Relaxed structures from a DFT study of the Σ17 (410)[001] symmetric tilt grain boundary in rock-salt ZrN

They can include metastable forms and reference structures, such as a clean host or a free molecule. Learned potentials proposed many of the starting structures, and made any amorphous part.

One form of the boundary (44 N and 44 Zr atoms), relaxed in r2SCAN:
88
Lattice="4.5859 0 0 2.2929 9.4541 0 0 0 26.8524" pbc="T T T"
Zr 1.146 3.616 0.345
N 3.439 3.615 0.339
N 1.146 1.39 0.878
Zr 3.439 1.389 0.892
Zr 3.439 8.622 1.426
N 5.732 8.607 1.391
Zr 5.732 6.387 1.922
N 3.439 6.397 1.953
Zr 3.439 4.159 2.536
N 1.146 4.187 2.576
Zr 1.146 1.964 3.112
N 3.439 1.968 3.16
N 3.439 9.143 3.583
Zr 5.732 9.101 3.651
Zr 3.439 6.856 4.129
N 5.732 6.914 4.141
Zr 5.732 4.753 4.695
N 3.439 4.784 4.819
Zr 3.439 2.624 5.417
N 1.146 2.562 5.52
Zr 1.146 0.373 5.702
N 3.439 0.355 5.677
N 1.146 0.355 7.803
Zr 3.439 0.373 7.778
N 3.439 2.562 7.961
Zr 1.146 2.624 8.063
N 5.732 4.784 8.662
Zr 3.439 4.753 8.785
N 3.439 6.914 9.339
Zr 5.732 6.856 9.352
Zr 3.439 9.101 9.829
N 5.732 9.143 9.897
N 1.146 1.968 10.32
Zr 3.439 1.964 10.368
Zr 1.146 4.159 10.945
N 3.439 4.187 10.904
N 5.732 6.397 11.527
Zr 3.439 6.387 11.558
N 3.439 8.607 12.09
Zr 5.732 8.622 12.054
Zr 1.146 1.389 12.589
N 3.439 1.39 12.602
N 1.146 3.615 13.141
Zr 3.439 3.616 13.136
N 3.439 5.839 13.766
Zr 5.732 5.838 13.771
Zr 3.439 8.065 14.318
N 5.732 8.064 14.304
N 1.146 0.847 14.817
Zr 3.439 0.832 14.852
Zr 1.146 3.067 15.349
N 3.439 3.057 15.379
Zr 3.439 5.295 15.962
N 5.732 5.267 16.003
Zr 5.732 7.49 16.538
N 3.439 7.486 16.586
N 3.439 0.311 17.009
Zr 1.146 0.353 17.077
N 1.146 2.54 17.567
Zr 3.439 2.599 17.555
Zr 1.146 4.701 18.121
N 3.439 4.67 18.245
Zr 3.439 6.83 18.843
N 5.732 6.892 18.946
N 3.439 9.099 19.103
Zr 5.732 9.081 19.128
Zr 3.439 9.081 21.204
N 5.732 9.099 21.229
N 3.439 6.892 21.387
Zr 5.732 6.83 21.489
N 1.146 4.67 22.088
Zr 3.439 4.701 22.211
N 3.439 2.54 22.765
Zr 1.146 2.599 22.778
N 1.146 0.311 23.324
Zr 3.439 0.353 23.255
N 5.732 7.486 23.747
Zr 3.439 7.49 23.795
N 3.439 5.267 24.33
Zr 5.732 5.295 24.371
N 1.146 3.057 24.953
Zr 3.439 3.067 24.984
Zr 1.146 0.832 25.48
N 3.439 0.847 25.516
N 3.439 8.064 26.029
Zr 5.732 8.065 26.015
Zr 3.439 5.838 26.562
N 5.732 5.839 26.567

One form of the boundary (42 N and 42 Zr atoms), relaxed in r2SCAN:
84
Lattice="4.5859 0 0 2.2929 9.4541 0 0 0 24.8822" pbc="T T T"
N 3.439 8.025 0.094
Zr 5.732 8.017 0.087
Zr 3.439 5.786 0.518
N 5.732 5.789 0.571
N 3.439 3.536 1.13
Zr 1.146 3.561 1.091
N 1.146 1.32 1.795
Zr 3.439 1.314 1.813
Zr 3.439 8.484 2.419
N 5.732 8.569 2.373
N 3.439 6.329 2.717
Zr 5.732 6.297 2.739
Zr 3.439 4.221 3.189
N 1.146 4.16 3.278
N 3.439 1.936 3.968
Zr 1.146 1.981 4.054
Zr 5.732 9.036 4.621
N 3.439 9.052 4.6
Zr 3.439 2.957 5.922
N 1.146 3.082 5.942
Zr 5.732 5.365 6.249
N 3.439 5.331 6.26
Zr 3.439 7.815 6.52
N 5.732 7.715 6.735
N 1.146 0.291 7.641
Zr 3.439 0.316 7.651
Zr 1.146 2.501 8.024
N 3.439 2.568 8.102
N 5.732 4.823 8.44
Zr 3.439 4.825 8.51
N 3.439 7.024 9.092
Zr 5.732 7.03 9.068
Zr 3.439 9.191 9.763
N 5.732 9.226 9.762
N 1.146 1.99 10.288
Zr 3.439 2.016 10.28
N 3.439 4.264 10.747
Zr 1.146 4.262 10.761
N 5.732 6.48 11.302
Zr 3.439 6.449 11.395
N 3.439 8.663 11.99
Zr 5.732 8.674 11.955
Zr 1.146 1.437 12.528
N 3.439 1.429 12.535
N 1.146 3.665 13.012
Zr 3.439 3.668 12.959
Zr 5.732 5.893 13.532
N 3.439 5.918 13.571
N 5.732 8.134 14.237
Zr 3.439 8.14 14.254
N 1.146 0.885 14.814
Zr 3.439 0.97 14.86
N 3.439 3.125 15.158
Zr 1.146 3.158 15.18
Zr 3.439 5.233 15.63
N 5.732 5.294 15.72
N 3.439 7.518 16.409
Zr 5.732 7.473 16.495
N 3.439 0.402 17.041
Zr 1.146 0.418 17.062
N 5.732 6.372 18.383
Zr 3.439 6.497 18.363
Zr 1.146 4.09 18.69
N 3.439 4.123 18.701
Zr 3.439 1.639 18.961
N 1.146 1.739 19.176
Zr 3.439 9.138 20.092
N 5.732 9.163 20.082
N 3.439 6.886 20.543
Zr 5.732 6.953 20.465
N 1.146 4.631 20.881
Zr 3.439 4.629 20.951
Zr 1.146 2.424 21.509
N 3.439 2.43 21.533
N 1.146 0.228 22.203
Zr 3.439 0.263 22.204
Zr 3.439 7.438 22.721
N 5.732 7.465 22.73
N 3.439 5.19 23.188
Zr 5.732 5.193 23.203
N 1.146 2.974 23.743
Zr 3.439 3.005 23.836
Zr 1.146 0.78 24.397
N 3.439 0.791 24.431

One form of the boundary (44 N and 44 Zr atoms), relaxed in r2SCAN:
88
Lattice="4.5859 0 0 2.2929 9.4541 0 0 0 25.9687" pbc="T T T"
N 3.439 7.831 0.004
Zr 5.732 7.84 0.031
Zr 3.439 5.609 0.517
N 5.732 5.575 0.499
Zr 1.146 3.322 1.036
N 3.439 3.354 1.038
N 1.146 1.147 1.738
Zr 3.439 1.15 1.762
Zr 3.439 8.404 2.297
N 5.732 8.403 2.367
Zr 5.732 6.08 2.748
N 3.439 6.154 2.685
N 1.146 3.873 3.165
Zr 3.439 3.904 3.156
N 3.439 1.847 4.088
Zr 1.146 1.969 4.279
N 3.439 8.877 4.57
Zr 5.732 8.91 4.573
N 5.732 6.646 4.829
Zr 3.439 6.519 4.861
N 1.146 3.19 6.202
Zr 3.439 3.208 6.174
N 3.439 5.566 6.835
Zr 5.732 5.624 6.761
N 5.732 7.826 7.453
Zr 3.439 7.882 7.544
N 1.146 0.524 8.077
Zr 3.439 0.491 8.071
Zr 1.146 2.687 8.386
N 3.439 2.758 8.451
Zr 3.439 4.955 8.965
N 5.732 4.957 8.992
N 3.439 7.199 9.621
Zr 5.732 7.2 9.669
N 5.732 9.443 10.207
Zr 3.439 9.444 10.271
N 1.146 2.201 10.741
Zr 3.439 2.212 10.742
Zr 1.146 4.413 11.257
N 3.439 4.429 11.254
N 5.732 6.648 11.847
Zr 3.439 6.65 11.832
Zr 5.732 8.889 12.422
N 3.439 8.854 12.505
Zr 1.146 1.614 13.015
N 3.439 1.623 12.989
Zr 3.439 3.845 13.501
N 1.146 3.879 13.483
N 3.439 6.1 14.022
Zr 5.732 6.132 14.02
Zr 3.439 8.304 14.747
N 5.732 8.307 14.722
Zr 3.439 1.05 15.282
N 1.146 1.051 15.351
N 3.439 3.3 15.669
Zr 1.146 3.374 15.733
Zr 3.439 5.55 16.141
N 5.732 5.581 16.149
N 3.439 7.607 17.073
Zr 5.732 7.485 17.263
Zr 1.146 0.544 17.557
N 3.439 0.577 17.554
N 1.146 2.808 17.814
Zr 3.439 2.935 17.846
Zr 3.439 6.246 19.159
N 5.732 6.264 19.186
Zr 1.146 3.83 19.745
N 3.439 3.888 19.819
N 1.146 1.628 20.437
Zr 3.439 1.572 20.528
N 5.732 8.93 21.061
Zr 3.439 8.963 21.055
N 3.439 6.696 21.435
Zr 5.732 6.767 21.37
Zr 3.439 4.499 21.95
N 1.146 4.497 21.977
N 3.439 2.255 22.606
Zr 1.146 2.254 22.653
N 1.146 0.011 23.191
Zr 3.439 0.01 23.255
Zr 3.439 7.242 23.727
N 5.732 7.253 23.725
N 3.439 5.025 24.239
Zr 5.732 5.041 24.242
N 1.146 2.806 24.831
Zr 3.439 2.804 24.817
Zr 1.146 0.565 25.407
N 3.439 0.6 25.489

One form of the boundary (86 N and 86 Zr atoms), relaxed in r2SCAN:
172
Lattice="9.1718 0 0 2.2929 9.4541 0 0 0 25.4715" pbc="T T T"
N 2.29 5.331 0.233
Zr 4.586 5.297 0.17
N 6.869 5.334 0.226
Zr 9.161 5.303 0.159
Zr 2.301 3.115 0.729
Zr 6.861 3.115 0.746
N 9.167 3.123 0.732
N 4.583 3.115 0.765
N 2.294 0.851 1.176
Zr 4.593 0.882 1.163
N 6.878 0.874 1.231
Zr 9.163 0.899 1.187
N 2.289 8.08 1.708
Zr 4.572 8.07 1.726
Zr 9.165 8.078 1.723
N 6.869 8.07 1.784
Zr 2.299 5.865 2.493
N 4.576 5.867 2.499
Zr 6.856 5.871 2.519
N 9.165 5.887 2.471
Zr 9.141 3.663 3.019
N 2.29 3.681 3.067
N 6.857 3.676 3.079
Zr 4.595 3.646 3.169
N 9.176 1.43 3.31
Zr 2.354 1.384 3.415
N 4.595 1.423 3.39
Zr 6.821 1.381 3.427
N 9.136 8.635 3.85
Zr 2.263 8.668 3.786
N 4.594 8.652 3.834
Zr 6.874 8.73 3.837
N 6.873 6.543 4.749
N 2.286 6.605 4.747
Zr 9.184 6.678 4.837
Zr 4.562 6.704 4.874
N 9.173 4.065 5.328
Zr 9.221 1.758 5.447
N 2.148 1.913 5.416
Zr 2.265 4.092 5.36
N 4.585 4.186 5.382
Zr 6.894 4.22 5.403
Zr 6.9 7.701 6.712
N 9.156 7.912 6.748
Zr 2.276 7.956 6.725
N 4.613 7.949 6.756
Zr 2.424 0.819 7.197
Zr 6.772 0.858 7.238
N 4.601 0.863 7.318
N 9.19 0.838 7.358
Zr 4.588 3.287 7.45
N 6.825 3.134 7.702
N 2.317 3.158 7.838
Zr 9.148 3.217 7.937
Zr 6.863 5.219 8.544
Zr 2.307 5.234 8.565
N 4.574 5.197 8.554
N 9.19 5.272 8.58
Zr 4.592 7.416 8.899
Zr 9.174 7.421 8.914
N 2.301 7.494 8.949
N 6.883 7.475 8.995
N 2.312 0.242 9.439
Zr 9.184 0.248 9.441
N 6.881 0.256 9.406
Zr 4.592 0.249 9.473
Zr 6.852 2.487 10.049
Zr 2.33 2.49 10.078
N 4.589 2.476 10.077
N 9.181 2.488 10.055
N 2.295 4.7 10.68
Zr 4.594 4.669 10.716
N 6.875 4.7 10.705
Zr 9.166 4.698 10.732
Zr 2.305 6.926 11.211
N 4.591 6.905 11.208
Zr 6.875 6.926 11.209
N 9.175 6.919 11.221
Zr 4.605 9.146 11.718
N 2.297 9.164 11.707
N 6.888 9.164 11.696
Zr 9.165 9.158 11.697
N 2.303 1.93 12.262
Zr 4.593 1.918 12.339
N 6.878 1.941 12.259
Zr 9.177 1.93 12.279
Zr 2.304 4.151 12.895
Zr 6.878 4.157 12.906
N 4.596 4.121 12.962
N 9.175 4.123 12.969
N 2.298 6.331 13.467
Zr 4.604 6.339 13.482
N 6.882 6.339 13.5
Zr 9.164 6.339 13.464
Zr 2.302 8.555 13.923
Zr 6.872 8.572 13.899
N 9.171 8.603 13.912
N 4.587 8.58 13.966
N 9.175 1.374 14.444
Zr 2.299 1.376 14.458
N 4.595 1.384 14.519
Zr 6.893 1.384 14.462
N 2.3 3.567 15.207
N 6.889 3.587 15.235
Zr 9.165 3.589 15.228
Zr 4.609 3.583 15.254
Zr 2.324 5.791 15.755
N 4.608 5.778 15.815
N 9.175 5.773 15.803
Zr 6.87 5.809 15.905
N 2.289 8.024 16.046
N 6.87 8.031 16.126
Zr 4.643 8.073 16.163
Zr 9.11 8.07 16.15
Zr 9.202 0.786 16.522
Zr 4.591 0.724 16.573
N 2.328 0.82 16.585
N 6.87 0.802 16.57
N 9.178 2.849 17.483
N 4.592 2.911 17.485
Zr 6.903 2.75 17.609
Zr 2.281 2.776 17.573
Zr 4.57 5.234 18.139
N 6.88 5.268 18.118
N 2.291 5.389 18.063
Zr 9.2 5.362 18.096
N 9.316 7.541 18.151
Zr 2.244 7.696 18.182
Zr 4.565 1.753 19.448
N 2.308 1.542 19.484
N 6.852 1.505 19.492
Zr 9.189 1.498 19.46
Zr 9.04 8.635 19.932
Zr 4.693 8.596 19.974
N 2.275 8.616 20.093
N 6.864 8.591 20.053
Zr 6.877 6.167 20.186
N 4.639 6.32 20.438
N 9.147 6.296 20.574
Zr 2.317 6.237 20.672
N 2.275 4.182 21.316
Zr 4.601 4.235 21.28
Zr 9.158 4.22 21.301
N 6.891 4.257 21.29
Zr 2.291 2.033 21.65
Zr 6.873 2.038 21.635
N 4.581 1.979 21.731
N 9.164 1.96 21.685
N 4.583 9.198 22.142
Zr 2.281 9.206 22.176
Zr 6.872 9.205 22.208
N 9.153 9.212 22.174
N 2.284 6.966 22.791
Zr 4.613 6.967 22.784
N 6.875 6.978 22.813
Zr 9.135 6.964 22.813
N 4.589 4.754 23.441
N 9.17 4.754 23.416
Zr 2.298 4.756 23.467
Zr 6.871 4.785 23.452
Zr 4.59 2.528 23.945
N 6.874 2.549 23.944
Zr 9.16 2.528 23.947
N 2.289 2.535 23.957
Zr 2.3 0.296 24.432
N 4.577 0.29 24.432
N 9.168 0.29 24.442
Zr 6.86 0.308 24.453
Zr 2.287 7.524 25.015
N 4.587 7.513 24.995
N 9.162 7.524 24.998
Zr 6.872 7.536 25.075

One form of the boundary (86 N and 86 Zr atoms), relaxed in r2SCAN:
172
Lattice="9.1718 0 0 -2.2929 9.4541 0 0 0 26.1252" pbc="T T T"
N -1.157 7.028 0.472
Zr 1.132 7.026 0.461
N 3.425 7.022 0.462
Zr 5.722 7.029 0.48
N 1.13 4.802 0.993
Zr 3.433 4.792 1.028
N 5.719 4.799 1.014
Zr 8.003 4.796 1.017
N 3.418 2.578 1.543
Zr 5.718 2.573 1.491
N 8.004 2.572 1.518
Zr 1.127 2.592 1.563
N 1.133 0.369 2.079
Zr 3.414 0.355 2.063
N 5.717 0.351 2.088
Zr 8.028 0.363 2.067
Zr -1.163 7.588 2.665
N 1.139 7.585 2.69
Zr 3.44 7.57 2.658
N 5.724 7.593 2.717
N -1.162 5.34 3.222
N 3.44 5.334 3.227
Zr 1.158 5.335 3.255
Zr 5.706 5.318 3.299
N 1.122 3.123 3.748
N 5.705 3.089 3.721
Zr 3.48 3.045 3.757
Zr 7.936 3.075 3.84
Zr 1.178 0.868 4.244
Zr 5.702 0.884 4.199
N 3.452 0.894 4.303
N 7.997 0.927 4.293
Zr 5.741 8.275 4.844
Zr 1.128 8.2 4.853
N -1.157 8.228 5.005
N 3.43 8.203 4.969
Zr -1.187 5.9 5.445
N 1.134 5.87 5.411
N 5.721 6.027 5.402
Zr 3.468 6.052 5.418
N 8.208 3.78 5.799
Zr 1.001 3.656 5.916
N -1.157 6.428 7.539
Zr 1.163 6.374 7.54
N 3.47 6.397 7.531
Zr 5.735 6.44 7.505
N 1.154 8.607 7.735
N 5.734 8.584 7.745
Zr -1.114 8.624 7.886
Zr 3.42 8.612 7.928
N 1.144 1.403 8.355
N 5.746 1.351 8.415
Zr 3.433 1.344 8.508
Zr 8.045 1.344 8.536
Zr 5.74 3.426 9.144
Zr 1.179 3.493 9.135
N 3.48 3.505 9.142
N 8.016 3.492 9.143
Zr -1.144 5.666 9.554
Zr 3.463 5.679 9.568
N 5.748 5.732 9.61
N 1.162 5.755 9.646
N -1.138 8.002 10.069
Zr 1.148 8.01 10.138
N 3.45 8.001 10.082
Zr 5.75 8.003 10.138
Zr 1.156 0.775 10.696
N 3.45 0.782 10.673
Zr 5.744 0.761 10.708
N 8.036 0.78 10.674
N 1.161 2.985 11.316
Zr 3.436 2.968 11.33
N 5.745 2.991 11.288
Zr 8.058 2.973 11.334
N -1.138 5.206 11.833
Zr 1.161 5.214 11.815
N 3.457 5.198 11.84
Zr 5.746 5.216 11.799
Zr -1.131 7.445 12.326
N 1.154 7.438 12.346
Zr 3.451 7.444 12.336
N 5.748 7.431 12.378
N 1.158 0.203 12.913
Zr 3.451 0.2 12.93
N 5.744 0.21 12.923
Zr 8.037 0.195 12.91
Zr 1.157 2.425 13.543
N 3.454 2.432 13.524
Zr 5.746 2.428 13.524
N 8.036 2.426 13.535
Zr -1.124 4.658 14.08
N 1.16 4.655 14.077
Zr 3.445 4.663 14.091
N 5.749 4.652 14.055
N -1.125 6.882 14.581
Zr 1.161 6.881 14.553
N 3.461 6.876 14.606
Zr 5.752 6.862 14.626
Zr -1.15 9.091 15.129
Zr 3.465 9.099 15.126
N 5.746 9.085 15.141
N 1.161 9.103 15.151
Zr 3.439 1.884 15.72
Zr 8.042 1.866 15.728
N 1.155 1.861 15.78
N 5.739 1.869 15.752
N 3.439 4.12 16.289
Zr 5.721 4.119 16.318
N 8.04 4.114 16.285
Zr 1.173 4.136 16.362
N 5.757 6.331 16.811
N 1.174 6.365 16.784
Zr 3.399 6.409 16.82
Zr -1.057 6.38 16.903
Zr 1.177 8.57 17.262
Zr 5.701 8.586 17.306
N -1.118 8.527 17.355
N 3.426 8.56 17.365
Zr 1.138 1.179 17.906
Zr 5.751 1.254 17.916
N 3.449 1.251 18.032
N 8.036 1.226 18.068
N 1.158 3.427 18.465
Zr 3.411 3.402 18.481
N 5.745 3.584 18.473
Zr 8.066 3.554 18.507
N -1.329 5.675 18.862
Zr 5.878 5.798 18.979
Zr 1.143 3.014 20.568
N 8.036 3.027 20.601
N 3.409 3.057 20.594
Zr 5.715 3.08 20.603
N 5.724 0.847 20.797
N 1.145 0.87 20.808
Zr 7.993 0.83 20.949
Zr 3.459 0.842 20.99
N 5.735 8.051 21.418
N 1.133 8.103 21.477
Zr -1.166 8.11 21.599
Zr 3.446 8.11 21.571
N 3.399 5.949 22.205
N -1.137 5.963 22.206
Zr 1.139 6.028 22.206
Zr 5.7 5.961 22.198
Zr 3.416 3.775 22.631
Zr 8.022 3.788 22.616
N 1.131 3.722 22.672
N 5.717 3.699 22.709
N 3.429 1.453 23.145
N 8.016 1.452 23.132
Zr 5.73 1.444 23.201
Zr 1.129 1.451 23.201
N -1.157 8.674 23.736
N 3.428 8.672 23.736
Zr 1.134 8.693 23.77
Zr 5.723 8.679 23.759
Zr -1.179 6.481 24.396
N 1.134 6.463 24.35
Zr 3.442 6.486 24.393
N 5.718 6.469 24.378
Zr 1.133 4.238 24.861
Zr 5.718 4.24 24.878
N 8.017 4.248 24.895
N 3.422 4.256 24.902
N 1.131 2.024 25.441
Zr 3.427 2.01 25.399
N 5.725 2.016 25.408
Zr 8.01 2.009 25.388
N 1.135 9.244 25.986
Zr -1.159 9.259 25.973
Zr 3.427 9.254 25.993
N 5.721 9.251 25.975

The cleaved cell (44 N and 44 Zr atoms, net moment 1.9 μB), relaxed in r2SCAN:
88
Lattice="4.5859 0 0 2.2929 9.4541 0 0 0 39.8524" pbc="T T F"
N 1.146 0.472 7.404
Zr 3.439 0.441 7.49
N 3.439 2.531 7.878
Zr 1.146 2.543 8.062
N 5.732 4.755 8.433
Zr 3.439 4.706 8.611
N 3.439 6.892 9.043
Zr 5.732 6.854 9.065
Zr 3.439 9.061 9.453
N 5.732 9.17 9.501
N 1.146 1.936 10.109
Zr 3.439 1.942 10.164
Zr 1.146 4.19 10.741
N 3.439 4.183 10.705
Zr 3.439 6.407 11.294
N 5.732 6.408 11.256
Zr 5.732 8.635 11.724
N 3.439 8.617 11.8
Zr 1.146 1.383 12.306
N 3.439 1.377 12.382
N 1.146 3.612 12.919
Zr 3.439 3.611 12.897
N 3.439 5.852 13.484
Zr 5.732 5.855 13.506
N 5.732 8.078 13.996
Zr 3.439 8.069 14.078
Zr 3.439 0.826 14.598
N 1.146 0.853 14.551
Zr 1.146 3.064 15.098
N 3.439 3.054 15.126
Zr 3.439 5.295 15.686
N 5.732 5.271 15.732
N 3.439 7.504 16.311
Zr 5.732 7.506 16.252
N 3.439 0.318 16.763
Zr 1.146 0.356 16.83
N 1.146 2.542 17.319
Zr 3.439 2.598 17.293
Zr 1.146 4.712 17.838
N 3.439 4.68 17.984
Zr 3.439 6.852 18.484
N 5.732 6.895 18.651
N 3.439 9.101 18.868
Zr 5.732 9.07 18.881
Zr 3.439 9.07 20.971
N 5.732 9.101 20.985
N 3.439 6.895 21.202
Zr 5.732 6.852 21.369
N 1.146 4.68 21.868
Zr 3.439 4.712 22.014
N 3.439 2.542 22.533
Zr 1.146 2.598 22.559
Zr 3.439 0.356 23.022
N 1.146 0.318 23.09
N 5.732 7.504 23.542
Zr 3.439 7.506 23.6
N 3.439 5.271 24.121
Zr 5.732 5.295 24.167
N 1.146 3.054 24.726
Zr 3.439 3.064 24.755
Zr 1.146 0.826 25.254
N 3.439 0.853 25.302
Zr 5.732 8.069 25.774
N 3.439 8.078 25.856
Zr 3.439 5.855 26.346
N 5.732 5.852 26.369
N 3.439 3.612 26.934
Zr 1.146 3.611 26.955
N 1.146 1.377 27.47
Zr 3.439 1.383 27.546
Zr 3.439 8.635 28.129
N 5.732 8.617 28.052
N 3.439 6.408 28.596
Zr 5.732 6.407 28.559
N 1.146 4.183 29.147
Zr 3.439 4.19 29.111
Zr 1.146 1.942 29.688
N 3.439 1.936 29.743
Zr 5.732 9.061 30.4
N 3.439 9.17 30.352
Zr 3.439 6.854 30.788
N 5.732 6.892 30.809
Zr 1.146 4.706 31.242
N 3.439 4.755 31.42
Zr 3.439 2.543 31.791
N 1.146 2.531 31.975
Zr 1.146 0.441 32.363
N 3.439 0.472 32.449
